Relaxed structures from a DFT study of Se on W's site at the top of the slip by 1/2[1-11] on (110) in W (Im-3m)

They can include metastable forms and reference structures, such as a clean host or a free molecule. Learned potentials proposed many of the starting structures, and made any amorphous part.

A guest at one site (SeW119), relaxed in r2SCAN with the slip held:
120
Lattice="7.3183 -5.1748 0 1.8296 10.3497 0 0.4574 -1.2937 22.5901" pbc="T T T"
W 5.489 -3.882 1.03
W 1.83 -1.293 1.03
W 4.575 -1.294 1.031
W 7.318 -1.294 1.03
W 0.915 1.294 1.032
W 3.659 1.294 1.029
W 6.403 1.293 1.031
W 2.744 3.881 1.029
W 5.488 3.881 1.031
W 8.233 3.881 1.03
W 1.829 6.469 1.028
W 4.574 6.469 1.032
W 7.32 -5.173 3.277
W 3.66 -2.588 3.275
W 6.404 -2.588 3.274
W 2.744 0.001 3.274
W 5.488 0.001 3.275
W 8.235 -0.001 3.274
W 1.828 2.586 3.276
W 4.572 2.589 3.275
W 7.319 2.589 3.272
W 3.658 5.173 3.273
W 6.406 5.173 3.275
W 2.742 7.763 3.275
W 5.489 -3.886 5.514
W 1.83 -1.296 5.508
W 4.574 -1.294 5.517
W 7.318 -1.292 5.508
W 0.915 1.294 5.53
W 3.658 1.299 5.514
W 6.405 1.299 5.507
W 2.742 3.877 5.519
W 5.489 3.881 5.52
W 8.236 3.885 5.52
W 1.829 6.469 5.515
W 4.572 6.464 5.508
W 3.659 -2.598 7.734
W 6.38 -2.57 7.732
W 2.767 -0.017 7.733
W 5.489 0.012 7.734
W 8.231 0.001 7.745
W 7.32 2.586 7.743
W 3.658 5.176 7.743
W 2.747 7.762 7.746
W 7.334 -5.175 7.781
W 1.813 2.587 7.78
W 4.568 2.587 7.753
W 6.409 5.173 7.752
W 5.482 -3.876 9.998
W 1.839 -1.357 9.974
W 4.575 -1.295 9.963
W 7.307 -1.23 9.972
Se 0.918 1.302 9.969
W 3.668 1.281 9.999
W 6.402 1.29 9.983
W 8.21 3.829 9.994
W 2.764 3.933 9.991
W 5.487 3.881 9.988
W 1.83 6.467 10.004
W 4.576 6.473 9.982
W 6.871 -3.841 12.39
W 3.197 -1.293 12.405
W 5.952 -1.293 12.407
W 2.274 1.253 12.39
W 5.028 1.306 12.423
W 7.766 1.293 12.43
W 1.391 3.918 12.443
W 4.121 3.887 12.425
W 6.858 3.875 12.427
W 3.211 6.471 12.427
W 5.95 6.455 12.423
W 2.268 9.018 12.445
W 5.037 -2.588 14.646
W 4.11 0.001 14.646
W 3.194 2.587 14.648
W 7.785 5.175 14.646
W 7.774 -2.59 14.653
W 1.374 0.002 14.653
W 6.857 0 14.666
W 5.944 2.588 14.666
W 8.69 2.586 14.666
W 2.289 5.175 14.666
W 5.033 5.175 14.666
W 4.12 7.763 14.666
W 6.861 -3.88 16.888
W 3.205 -1.293 16.891
W 5.943 -1.294 16.89
W 2.286 1.293 16.889
W 5.028 1.295 16.894
W 7.775 1.292 16.898
W 1.372 3.88 16.896
W 4.116 3.882 16.898
W 6.862 3.881 16.898
W 3.203 6.47 16.899
W 5.95 6.466 16.894
W 2.287 9.057 16.896
W 5.032 -2.587 19.136
W 7.774 -2.589 19.133
W 1.374 0.001 19.134
W 4.116 0 19.136
W 6.861 0 19.134
W 3.202 2.588 19.136
W 5.946 2.587 19.135
W 8.692 2.588 19.137
W 2.286 5.175 19.137
W 5.031 5.176 19.135
W 7.776 5.175 19.136
W 4.117 7.761 19.135
W 6.862 -3.881 21.38
W 3.201 -1.293 21.381
W 5.946 -1.294 21.379
W 2.286 1.294 21.38
W 5.032 1.294 21.379
W 7.774 1.294 21.379
W 1.371 3.881 21.38
W 4.117 3.88 21.379
W 6.861 3.882 21.38
W 3.203 6.469 21.38
W 5.946 6.469 21.38
W 2.288 9.056 21.379

A guest at one site (SeW119), relaxed in r2SCAN with the slip held:
120
Lattice="7.3183 -5.1748 0 1.8296 10.3497 0 0.4574 -1.2937 22.5901" pbc="T T T"
W 5.488 -3.88 1.027
W 1.831 -1.295 1.026
W 4.573 -1.294 1.027
W 7.322 -1.296 1.03
W 0.914 1.292 1.03
W 3.656 1.297 1.03
W 6.403 1.294 1.027
W 2.745 3.882 1.026
W 5.492 3.878 1.03
W 8.234 3.883 1.03
W 1.825 6.471 1.03
W 4.574 6.469 1.027
W 7.319 -5.175 3.272
W 3.659 -2.587 3.28
W 6.4 -2.583 3.261
W 2.75 -0.003 3.262
W 5.492 0.004 3.266
W 8.233 0 3.273
W 1.826 2.582 3.283
W 4.573 2.587 3.275
W 7.322 2.592 3.283
W 3.656 5.171 3.266
W 6.398 5.177 3.262
W 2.748 7.757 3.262
W 5.48 -3.874 5.495
W 1.839 -1.3 5.496
W 4.576 -1.293 5.503
W 7.317 -1.297 5.511
W 0.923 1.303 5.491
W 3.658 1.289 5.512
W 6.394 1.281 5.505
W 2.754 3.894 5.504
W 5.49 3.885 5.511
W 8.226 3.873 5.491
W 1.831 6.472 5.512
W 4.571 6.467 5.505
W 3.659 -2.587 7.747
W 6.399 -2.577 7.743
W 2.757 -0.001 7.743
W 5.486 -0.008 7.744
W 8.234 0 7.742
W 1.853 2.62 7.73
W 4.574 2.589 7.743
W 7.295 2.556 7.73
W 3.662 5.181 7.745
W 6.393 5.175 7.744
W 2.75 7.754 7.743
Se 7.315 -5.18 7.838
W 5.447 -3.883 10.006
W 1.873 -1.292 10.012
W 4.579 -1.303 10
W 7.321 -1.308 9.975
W 0.908 1.317 10.001
W 3.652 1.298 9.973
W 6.397 1.29 9.988
W 2.751 3.883 9.992
W 5.495 3.873 9.977
W 8.241 3.862 10.004
W 1.825 6.486 9.973
W 4.569 6.476 9.998
W 6.874 -3.886 12.429
W 3.184 -1.297 12.425
W 5.947 -1.281 12.422
W 2.288 1.282 12.413
W 5.031 1.288 12.415
W 7.779 1.29 12.417
W 1.368 3.884 12.421
W 4.117 3.892 12.417
W 6.86 3.89 12.417
W 3.203 6.457 12.418
W 5.966 6.472 12.421
W 2.271 9.057 12.432
W 5.031 -2.586 14.665
W 7.776 -2.588 14.661
W 1.375 -0.002 14.663
W 4.119 0.001 14.664
W 6.862 0.002 14.663
W 3.203 2.586 14.659
W 5.945 2.589 14.66
W 8.691 2.588 14.661
W 2.285 5.173 14.663
W 5.028 5.174 14.665
W 7.773 5.178 14.664
W 4.118 7.76 14.665
W 6.861 -3.881 16.896
W 3.202 -1.294 16.898
W 5.947 -1.293 16.898
W 2.288 1.294 16.897
W 5.031 1.295 16.897
W 7.775 1.294 16.898
W 1.373 3.88 16.897
W 4.117 3.881 16.897
W 6.86 3.881 16.896
W 3.201 6.468 16.898
W 5.946 6.469 16.899
W 2.287 9.056 16.896
W 5.032 -2.587 19.137
W 7.775 -2.587 19.137
W 1.372 0 19.136
W 4.118 0 19.136
W 6.862 0 19.135
W 3.202 2.586 19.135
W 5.945 2.588 19.137
W 8.69 2.587 19.136
W 2.288 5.174 19.136
W 5.031 5.174 19.135
W 7.776 5.175 19.136
W 4.116 7.762 19.137
W 6.861 -3.882 21.379
W 3.201 -1.293 21.379
W 5.946 -1.294 21.383
W 2.288 1.295 21.378
W 5.032 1.293 21.377
W 7.776 1.293 21.378
W 1.372 3.881 21.377
W 4.116 3.881 21.382
W 6.861 3.881 21.379
W 3.201 6.469 21.379
W 5.946 6.468 21.379
W 2.288 9.057 21.382

A guest at one site (SeW119), relaxed in r2SCAN with the slip held:
120
Lattice="7.3183 -5.1748 0 1.8296 10.3497 0 0.4574 -1.2937 22.5901" pbc="T T T"
W 5.484 -3.88 1.021
W 1.832 -1.297 1.021
W 4.573 -1.293 1.035
W 7.315 -1.29 1.021
W 0.915 1.294 1.031
W 3.664 1.293 1.021
W 6.407 1.298 1.025
W 2.741 3.876 1.04
W 5.489 3.881 1.033
W 8.236 3.887 1.041
W 1.829 6.468 1.034
W 4.571 6.464 1.025
W 7.311 -5.185 3.255
W 3.657 -2.589 3.262
W 6.392 -2.579 3.252
W 2.756 -0.01 3.253
W 5.491 0.003 3.262
W 8.231 -0.003 3.276
W 1.836 2.596 3.256
W 4.573 2.584 3.276
W 7.31 2.578 3.269
W 3.667 5.185 3.27
W 6.404 5.179 3.276
W 2.747 7.765 3.275
W 5.47 -3.877 5.51
W 1.839 -1.308 5.512
W 4.575 -1.294 5.51
W 7.308 -1.281 5.514
Se 0.915 1.297 5.517
W 3.677 1.289 5.51
W 6.401 1.287 5.51
W 2.765 3.908 5.51
W 5.489 3.88 5.512
W 8.213 3.855 5.51
W 1.829 6.468 5.508
W 4.577 6.475 5.51
W 8.23 -0.003 7.739
W 4.575 2.581 7.738
W 7.313 2.578 7.747
W 3.665 5.185 7.747
W 6.403 5.181 7.739
W 2.748 7.765 7.738
W 7.314 -5.179 7.76
W 3.656 -2.589 7.755
W 6.394 -2.578 7.763
W 2.753 -0.01 7.762
W 5.493 0.002 7.754
W 1.834 2.592 7.76
W 5.482 -3.88 10.004
W 1.832 -1.291 9.996
W 4.575 -1.292 9.972
W 7.315 -1.296 9.997
W 0.915 1.292 9.986
W 3.668 1.292 10.003
W 6.409 1.298 9.993
W 2.741 3.874 9.961
W 5.487 3.883 9.972
W 8.235 3.887 9.959
W 1.829 6.467 9.985
W 4.569 6.465 9.993
W 6.862 -3.878 12.428
W 3.208 -1.294 12.423
W 5.941 -1.297 12.423
W 2.285 1.293 12.425
W 5.031 1.3 12.429
W 7.775 1.293 12.424
W 1.371 3.887 12.414
W 4.114 3.88 12.406
W 6.865 3.881 12.406
W 3.202 6.471 12.424
W 5.945 6.459 12.431
W 2.29 9.054 12.413
W 5.031 -2.587 14.667
W 7.775 -2.588 14.663
W 1.373 0 14.663
W 4.116 0 14.665
W 6.862 -0.002 14.665
W 3.201 2.59 14.663
W 5.945 2.588 14.661
W 8.688 2.589 14.662
W 2.289 5.173 14.662
W 5.032 5.174 14.662
W 7.776 5.172 14.662
W 4.116 7.764 14.663
W 6.862 -3.882 16.897
W 3.201 -1.294 16.899
W 5.946 -1.294 16.897
W 2.286 1.294 16.897
W 5.032 1.294 16.897
W 7.776 1.294 16.895
W 1.372 3.882 16.898
W 4.117 3.88 16.895
W 6.859 3.882 16.898
W 3.202 6.468 16.898
W 5.946 6.467 16.897
W 2.287 9.056 16.897
W 5.031 -2.587 19.137
W 7.776 -2.587 19.137
W 1.372 0 19.139
W 4.116 0.001 19.137
W 6.861 0.001 19.139
W 3.203 2.587 19.135
W 5.946 2.587 19.135
W 8.69 2.587 19.136
W 2.287 5.175 19.134
W 5.031 5.175 19.14
W 7.776 5.174 19.136
W 4.116 7.761 19.137
W 6.86 -3.881 21.38
W 3.203 -1.294 21.378
W 5.945 -1.294 21.379
W 2.286 1.293 21.382
W 5.028 1.297 21.382
W 7.776 1.292 21.378
W 1.376 3.879 21.381
W 4.116 3.882 21.378
W 6.864 3.878 21.382
W 3.198 6.47 21.383
W 5.947 6.469 21.379
W 2.287 9.056 21.382

A guest at one site (SeW119), relaxed in r2SCAN with the slip held:
120
Lattice="7.3183 -5.1748 0 1.8296 10.3497 0 0.4574 -1.2937 22.5901" pbc="T T T"
W 5.477 -3.872 1.012
W 1.842 -1.303 1.012
W 4.576 -1.291 1.019
W 7.316 -1.297 1.033
W 0.92 1.303 1.016
W 3.657 1.29 1.033
W 6.395 1.284 1.026
W 2.753 3.891 1.025
W 5.491 3.884 1.032
W 8.228 3.873 1.015
W 1.831 6.471 1.032
W 4.572 6.466 1.019
Se 7.317 -5.18 3.292
W 3.659 -2.587 3.271
W 6.394 -2.572 3.272
W 2.762 -0.003 3.27
W 5.484 -0.006 3.271
W 8.234 0.001 3.27
W 1.85 2.616 3.27
W 4.574 2.588 3.27
W 7.298 2.56 3.269
W 3.663 5.181 3.271
W 6.386 5.181 3.27
W 2.754 7.747 3.271
W 5.476 -3.87 5.529
W 1.843 -1.304 5.529
W 4.577 -1.291 5.521
W 7.316 -1.297 5.505
W 0.921 1.303 5.522
W 3.657 1.29 5.505
W 6.396 1.284 5.512
W 2.752 3.89 5.512
W 5.491 3.884 5.505
W 8.227 3.873 5.523
W 1.832 6.472 5.505
W 4.57 6.466 5.52
W 7.318 -5.175 7.74
W 3.66 -2.588 7.738
W 5.49 0.005 7.747
W 8.233 0 7.739
W 1.828 2.583 7.731
W 4.574 2.588 7.739
W 7.321 2.59 7.732
W 3.657 5.171 7.747
W 6.402 -2.583 7.755
W 2.749 -0.002 7.753
W 6.398 5.177 7.753
W 2.746 7.757 7.755
W 5.489 -3.881 9.986
W 1.83 -1.294 9.983
W 4.576 -1.294 9.99
W 7.32 -1.297 9.98
W 0.914 1.294 9.984
W 3.654 1.302 9.982
W 6.402 1.294 9.99
W 2.745 3.882 9.987
W 5.494 3.874 9.98
W 8.236 3.879 9.982
W 1.826 6.469 9.982
W 4.573 6.471 9.991
W 6.861 -3.881 12.421
W 3.199 -1.297 12.422
W 5.947 -1.291 12.419
W 2.289 1.29 12.423
W 5.034 1.289 12.422
W 7.777 1.296 12.425
W 1.373 3.88 12.42
W 4.115 3.884 12.419
W 6.858 3.885 12.418
W 3.201 6.467 12.42
W 5.947 6.469 12.424
W 2.285 9.059 12.418
W 5.032 -2.587 14.663
W 7.775 -2.586 14.664
W 1.372 -0.001 14.663
W 4.118 -0.001 14.663
W 6.862 0 14.661
W 3.202 2.586 14.66
W 5.944 2.588 14.665
W 8.69 2.588 14.662
W 2.288 5.175 14.664
W 5.031 5.174 14.663
W 7.776 5.175 14.663
W 4.116 7.763 14.664
W 6.861 -3.881 16.898
W 3.2 -1.293 16.898
W 5.946 -1.294 16.901
W 2.288 1.295 16.896
W 5.032 1.294 16.895
W 7.776 1.294 16.897
W 1.373 3.88 16.895
W 4.116 3.882 16.9
W 6.862 3.88 16.896
W 3.2 6.469 16.897
W 5.946 6.468 16.898
W 2.287 9.056 16.899
W 5.031 -2.588 19.136
W 7.779 -2.589 19.139
W 1.371 -0.001 19.139
W 4.113 0.003 19.139
W 6.861 0 19.136
W 3.202 2.587 19.135
W 5.949 2.585 19.139
W 8.691 2.588 19.139
W 2.284 5.177 19.139
W 5.032 5.175 19.136
W 7.775 5.175 19.136
W 4.118 7.762 19.136
W 6.858 -3.877 21.372
W 3.207 -1.295 21.373
W 5.95 -1.29 21.376
W 2.284 1.29 21.391
W 5.031 1.294 21.385
W 7.779 1.298 21.391
W 1.372 3.881 21.385
W 4.113 3.877 21.376
W 6.856 3.882 21.373
W 3.204 6.464 21.372
W 5.946 6.468 21.387
W 2.287 9.056 21.383

A guest at one site (SeW119), relaxed in r2SCAN with the slip held:
120
Lattice="7.3183 -5.1748 0 1.8296 10.3497 0 0.4574 -1.2937 22.5901" pbc="T T T"
W 5.471 -3.878 1.028
W 1.839 -1.311 1.028
W 4.574 -1.295 1.029
W 7.308 -1.278 1.029
Se 0.915 1.302 1.013
W 3.676 1.289 1.027
W 6.399 1.287 1.028
W 2.765 3.909 1.029
W 5.488 3.88 1.028
W 8.214 3.853 1.029
W 1.829 6.468 1.028
W 4.579 6.475 1.028
W 7.312 -5.184 3.284
W 3.656 -2.59 3.28
W 6.391 -2.579 3.29
W 2.757 -0.01 3.289
W 5.492 0.003 3.28
W 8.231 -0.003 3.267
W 1.836 2.596 3.283
W 4.572 2.584 3.266
W 7.31 2.578 3.274
W 3.667 5.185 3.273
W 6.405 5.179 3.266
W 2.747 7.766 3.266
W 5.484 -3.88 5.518
W 1.831 -1.297 5.518
W 4.574 -1.294 5.504
W 7.317 -1.289 5.518
W 0.914 1.294 5.507
W 3.664 1.292 5.517
W 6.407 1.298 5.514
W 2.741 3.876 5.498
W 5.489 3.881 5.505
W 8.237 3.885 5.498
W 1.83 6.468 5.506
W 4.571 6.464 5.513
W 7.319 -5.173 7.742
W 3.659 -2.587 7.746
W 6.402 -2.587 7.746
W 2.745 -0.001 7.745
W 5.489 -0.001 7.745
W 8.236 -0.003 7.741
W 1.83 2.588 7.742
W 4.571 2.591 7.741
W 7.318 2.588 7.745
W 3.66 5.175 7.747
W 6.407 5.171 7.741
W 2.741 7.764 7.742
W 5.49 -3.883 9.985
W 1.828 -1.293 9.987
W 4.574 -1.292 9.986
W 7.32 -1.29 9.988
W 0.915 1.293 9.982
W 3.659 1.295 9.985
W 6.403 1.296 9.978
W 2.745 3.878 9.99
W 5.49 3.882 9.991
W 8.232 3.878 9.988
W 1.828 6.468 9.989
W 4.575 6.466 9.979
W 6.861 -3.879 12.421
W 3.202 -1.296 12.421
W 5.946 -1.297 12.422
W 2.286 1.293 12.421
W 5.034 1.294 12.42
W 7.778 1.291 12.42
W 1.372 3.881 12.426
W 4.117 3.882 12.423
W 6.861 3.883 12.427
W 3.201 6.472 12.423
W 5.944 6.467 12.418
W 2.286 9.057 12.423
W 5.031 -2.587 14.665
W 7.777 -2.588 14.664
W 1.372 0 14.665
W 4.116 0.002 14.662
W 6.86 0.001 14.667
W 3.202 2.588 14.663
W 5.947 2.586 14.661
W 8.69 2.586 14.665
W 2.287 5.176 14.661
W 5.031 5.175 14.669
W 7.776 5.174 14.663
W 4.117 7.762 14.663
W 6.86 -3.881 16.897
W 3.203 -1.294 16.897
W 5.945 -1.294 16.896
W 2.287 1.293 16.899
W 5.028 1.297 16.9
W 7.775 1.293 16.896
W 1.375 3.879 16.9
W 4.117 3.881 16.896
W 6.864 3.879 16.901
W 3.199 6.47 16.901
W 5.947 6.469 16.897
W 2.287 9.057 16.9
W 5.032 -2.587 19.143
W 7.773 -2.583 19.129
W 1.372 0 19.14
W 4.121 -0.001 19.129
W 6.865 0.005 19.134
W 3.198 2.583 19.147
W 5.946 2.587 19.142
W 8.694 2.592 19.149
W 2.287 5.175 19.142
W 5.028 5.169 19.134
W 7.771 5.176 19.13
W 4.119 7.758 19.129
W 6.848 -3.871 21.362
W 3.215 -1.304 21.363
W 5.949 -1.291 21.37
W 2.292 1.304 21.366
W 5.029 1.29 21.384
W 7.767 1.284 21.378
W 1.371 3.879 21.385
W 4.124 3.891 21.378
W 6.863 3.885 21.385
W 3.204 6.471 21.384
W 5.944 6.467 21.37
W 2.28 9.045 21.366
